Relaxed surfaces of Sm2B4O9 (P-1)

Miller indices refer to the conventional cell with roughly a = 6.2 Å, b = 6.5 Å, c = 7.6 Å, alpha = 102.2°, beta = 97.0°, gamma = 102.6°. A slab's termination, or an adsorbate's site, needn't be the most stable one. Unless it was free, the lattice is the bulk crystal's, which may come from another functional.

A (10-1) slab (24 B, 54 O and 12 Sm atoms), relaxed in r2SCAN:
90
Lattice="6.5167 0 0 -2.954 8.7019 0 0 0 30.41" pbc="T T F"
O 3.383 3.496 7.744
B 2.465 4.518 8.029
O -0.359 2.245 8.056
O 1.111 4.197 8.221
O 2.984 5.729 8.318
B 5.474 1.216 8.665
O 4.087 1.309 8.806
B 3.263 2.522 8.811
B 0.739 2.865 8.79
O 1.898 2.026 8.92
Sm -1.262 5.05 8.939
O -0.058 6.927 9.06
O 6.049 0.217 9.414
O 3.74 3.304 10.043
Sm -1.072 8.69 10.046
O 0.067 3.172 10.122
Sm 1.901 6.656 10.215
O 4.311 6.416 10.716
O 1.9 4.423 11.146
O -0.294 5.19 11.245
B 2.939 3.442 11.258
B 0.541 3.951 11.3
Sm 5.078 1.678 11.398
O 0.832 8.353 11.43
O 2.477 2.108 11.622
B -1.4 5.909 11.695
O 0.655 0.681 12
O 3.993 3.766 12.281
B 1.356 1.874 12.521
O 0.371 3.069 12.465
O 2.097 6.925 12.833
B 1.123 8.122 12.841
O -1.58 6.257 13.005
O 4.764 0.59 13.417
B 3.771 4.006 13.608
O -0.03 7.88 13.716
O 1.666 1.711 13.945
B 1.894 6.009 13.942
O 0.525 5.56 14.006
B -0.511 6.531 13.995
Sm -2.618 8.341 14.032
O 2.659 4.714 14.061
O 4.565 3.474 14.582
Sm 0.485 3.452 15.028
O 2.358 6.759 15.153
O -1.273 6.566 15.257
Sm 3.555 1.172 15.382
O 5.992 1.149 15.828
O -1.573 8.612 16.349
Sm 3.704 4.985 16.378
B 1.597 6.795 16.415
O 0.56 7.766 16.404
O 2.374 2.913 16.465
B -0.809 7.317 16.468
O 1.116 5.446 16.694
B 0.268 0.618 16.802
O -0.724 4.034 16.993
O 2.666 7.068 17.405
B -0.037 5.204 17.569
O -1.012 6.4 17.577
O 3.668 1.555 17.945
B 2.684 2.75 17.889
O 0.046 0.857 18.129
O 3.385 3.943 18.41
B 2.486 7.417 18.715
O 1.562 2.515 18.788
Sm 5.478 2.946 19.012
O 0.253 4.973 18.98
B 3.498 0.672 19.11
B 1.1 1.182 19.152
O 1.38 8.135 19.165
O 2.14 0.201 19.264
O 3.292 6.91 19.694
Sm -0.815 6.669 20.195
O 3.972 1.451 20.288
O 0.299 1.32 20.367
Sm 2.158 4.636 20.364
O 4.507 4.407 20.996
O 1.144 6.399 21.35
O 2.142 2.597 21.49
Sm 2.348 8.276 21.471
B 3.301 1.758 21.62
B 0.776 2.101 21.599
O -0.047 3.315 21.604
B 5.082 3.408 21.745
O -1.899 7.596 22.092
O 2.929 0.427 22.189
B 1.575 0.105 22.381
O 4.399 2.379 22.354
O 0.656 1.128 22.666

A (010) slab (16 B, 36 O and 8 Sm atoms), relaxed in r2SCAN:
60
Lattice="6.2217 0 0 0.9175 7.5044 0 0 0 27.1662" pbc="T T F"
O 3.182 5.067 7.857
O 4.86 6.775 8.206
Sm 0.85 5.507 8.253
B 3.605 6.254 8.371
O 5.9 3.663 8.573
O 5.906 0.384 8.703
O 1.457 1.993 9.095
O 2.657 6.916 9.161
B 5.603 7.452 9.347
B 0.941 0.692 9.432
Sm 3.742 3.238 9.479
B 0.591 3.118 9.579
O 3.962 0.952 10.046
O 1.576 4.189 9.998
O 5.958 6.324 10.258
O 5.922 2.705 10.704
O 0.81 0.588 10.895
O 4.128 4.867 11.11
B 5.12 5.904 11.386
B 3.837 0.889 11.487
B 6.318 1.604 11.568
Sm 2.044 5.904 11.631
O 3.095 2.165 11.82
O 4.273 7.09 11.929
O 5.113 1.091 12.244
O 6.046 5.483 12.444
B 2.105 2.729 12.626
O 0.838 2.232 12.707
Sm 4.919 3.529 13.019
O 2.462 3.886 13.26
O 1.833 6.739 13.906
Sm 5.597 7.095 14.147
B 1.272 0.391 14.54
O 2.539 0.888 14.459
O 4.47 5.141 14.722
O 4.486 2.03 14.922
O 6.243 3.535 15.237
O 0.282 0.955 15.346
Sm 2.251 4.72 15.535
B 3.281 1.516 15.598
B 5.762 2.231 15.679
B 5.397 4.72 15.78
O 6.389 5.758 16.056
O 2.567 2.532 16.271
O 3.677 0.415 16.462
O 4.558 4.3 16.908
O 5.637 2.168 17.121
O 2.719 6.435 17.168
B 2.786 0.002 17.587
B 2.436 2.428 17.734
Sm 6.775 7.387 17.687
B 4.913 3.173 17.82
O 1.638 3.708 18.005
O 1.921 1.127 18.071
O 3.693 2.736 18.463
O 4.616 6.961 18.593
B 0.69 4.37 18.796
Sm 3.445 5.118 18.913
O 5.656 3.849 18.96
O 1.113 5.557 19.31

A (100) slab (16 B, 36 O and 8 Sm atoms), relaxed in r2SCAN:
60
Lattice="6.5167 0 0 -1.5962 7.3898 0 0 0 27.3524" pbc="T T F"
O 4.607 4.821 8.2
B 3.937 5.991 8.309
O 2.536 5.906 8.388
O 4.557 7.19 8.649
Sm 0.283 4.096 8.669
O 2.114 2.831 9.048
O 0.328 6.335 8.969
O 3.433 0.791 9.159
B 1.686 6.777 9.246
B -0.804 7.005 9.576
B 2.399 1.649 9.82
O 1.159 0.872 10.179
O 5.543 3.124 10.269
Sm 3.461 4.203 10.38
O 5.047 6.158 10.645
O 2.147 6.371 10.667
Sm 5.213 0.916 10.91
O 0.841 4.418 10.946
O 3.055 2.059 11.135
B -0.273 3.61 11.5
B 1.371 5.606 11.636
B -1.035 5.939 12.03
O 0.072 2.503 12.348
O 5.291 4.501 12.281
O 0.337 6.347 12.272
O 2.411 5.082 12.556
O 4.692 6.955 12.819
Sm 1.961 1.177 13.001
O 4.387 0.838 13.257
B 3.584 7.182 13.635
B 2.184 4.4 13.718
O 2.977 3.355 14.096
Sm 5.403 3.015 14.351
O 1.075 4.627 14.533
O 3.357 6.5 14.797
O 0.775 1.689 15.004
O -1.086 5.236 15.081
O 0.477 7.082 15.072
B 0.286 5.643 15.322
B 4.397 5.976 15.717
B 1.12 0.583 15.852
O 4.309 2.133 16.217
Sm 2.151 3.277 16.442
O 4.927 7.164 16.406
O 3.62 5.211 16.685
O 0.721 5.425 16.708
Sm 2.307 7.379 16.973
O 1.821 1.069 17.083
O -0.312 3.32 17.173
B 4.964 2.543 17.533
B 0.055 4.577 17.776
B 4.082 4.806 18.107
O 3.931 3.402 18.193
O 5.25 1.362 18.304
O -1.077 5.248 18.383
Sm 0.564 0.096 18.683
O 1.211 4.392 18.703
B 1.831 5.592 19.044
O 3.232 5.676 18.964
O 1.16 6.762 19.152

A (101) slab (24 B, 54 O and 12 Sm atoms), relaxed in r2SCAN:
90
Lattice="6.5167 0 0 -0.2385 10.355 0 0 0 28.0624" pbc="T T F"
O 5.287 0.085 7.889
O 1.568 7.745 8.048
O 4.953 8.087 8.114
B 4.388 9.342 8.196
O 3.257 4.039 8.486
O 2.356 1.757 8.581
B 3.282 2.712 8.82
Sm 1.547 5.596 8.839
O 5.756 5.962 8.811
B 1.866 8.785 8.761
O 3.105 9.444 8.826
B 4.871 6.976 8.888
Sm 0.134 1.457 9.029
O 4.374 2.333 9.685
O 0.356 3.665 9.721
O 0.979 9.573 9.659
O 3.784 6.741 9.772
Sm 4.804 4.528 10.406
B -0.143 9.339 10.504
O 1.672 6.973 10.644
Sm 3.285 0.515 10.732
O 5.848 0.073 10.799
B 1.065 3.391 10.983
O 2.188 4.354 11.009
B 3.053 7.118 11.033
O 6.096 8.124 11.033
O 1.427 1.983 11.123
B 0.607 7.181 11.553
O 3.239 8.416 11.671
O 6.35 5.968 11.814
O 3.49 6.097 12.014
O 0.074 3.656 12.138
B 2.704 4.872 12.271
O 3.762 3.931 12.7
O 1.894 10.088 12.702
B 0.285 4.935 12.795
O 1.076 7.742 12.811
B 2.217 8.681 12.837
O 4.328 1.624 12.886
Sm 0.246 1.224 13.004
B 3.542 2.695 13.216
O 1.663 5.081 13.221
Sm 5.009 7.539 13.324
O 2.448 2.404 14.03
O 6.035 5.343 14.032
O 5.334 9.728 13.965
O 2.91 8.374 14.097
Sm 3.474 0.209 14.739
O 0.303 2.667 14.841
B 4.941 5.053 14.847
Sm 1.721 6.524 15.058
O 4.156 6.123 15.176
B 6.028 9.422 15.225
O 0.891 0.006 15.251
B 1.682 2.813 15.268
O 4.721 3.817 15.362
O -0.165 8.014 15.36
B 5.779 2.876 15.792
O 1.893 4.092 15.924
O 4.993 1.651 16.049
O 2.134 1.78 16.249
O 5.006 9.687 16.391
B 1.36 0.567 16.509
O 0.539 5.765 16.939
B 5.43 0.63 17.029
O 2.149 9.979 17.03
O 6.295 3.394 17.054
B 0.901 4.357 17.079
Sm 5.198 7.233 17.33
O 2.635 7.674 17.264
O 0.294 0.775 17.419
B 1.871 8.764 17.559
Sm 3.68 3.22 17.656
O 4.7 1.007 18.29
O 1.61 4.082 18.341
O 4.109 5.414 18.377
O 0.749 8.53 18.403
Sm 1.833 6.291 19.033
B 3.612 0.771 19.174
Sm 0.419 2.152 19.223
B 5.201 5.036 19.242
O 5.139 8.659 19.236
O 2.727 1.785 19.251
B -0.138 9.318 19.302
O 6.127 5.991 19.481
O 5.226 3.709 19.577
B 3.857 8.761 19.866
O 3.291 10.016 19.948
O 0.399 0.002 20.014
O 3.197 7.663 20.173
